Relaxed crystal structures

K2Se2O7 (C2/c), relaxed in r2SCAN+rVV10:
{"group": "C2/c", "cell": {"a": 12.687, "b": 7.447, "c": 7.425, "beta": 94.14}, "sites": [["K", "8f", 0.1448, 0.1461, 0.3668], ["Se", "8f", 0.1072, 0.3218, 0.8734], ["O", "4e", 0, 0.5618, 0.25], ["O", "8f", 0.055, 0.1964, 0.0219], ["O", "8f", 0.165, 0.2006, 0.7282], ["O", "8f", 0.1754, 0.4906, 0.9523]]}

PbSeO4 (P21/c), relaxed in r2SCAN+rVV10:
{"group": "P2_1/c", "cell": {"a": 6.927, "b": 7.376, "c": 8.759, "beta": 127.7}, "sites": [["Pb", "4e", 0.1822, 0.1486, 0.2823], ["Se", "4e", 0.3173, 0.6644, 0.196], ["O", "4e", 0.1359, 0.657, 0.6197], ["O", "4e", 0.1914, 0.5026, 0.2368], ["O", "4e", 0.3452, 0.6112, 0.0259], ["O", "4e", 0.3999, 0.2072, 0.116]]}

Ho2O2Se (P-3m1), relaxed in r2SCAN+rVV10:
{"group": "P-3m1", "cell": {"a": 3.787, "c": 6.731}, "sites": [["Ho", "2d", "1/3", "2/3", 0.2911], ["O", "2d", "1/3", "2/3", 0.6256], ["Se", "1a", 0, 0, 0]]}
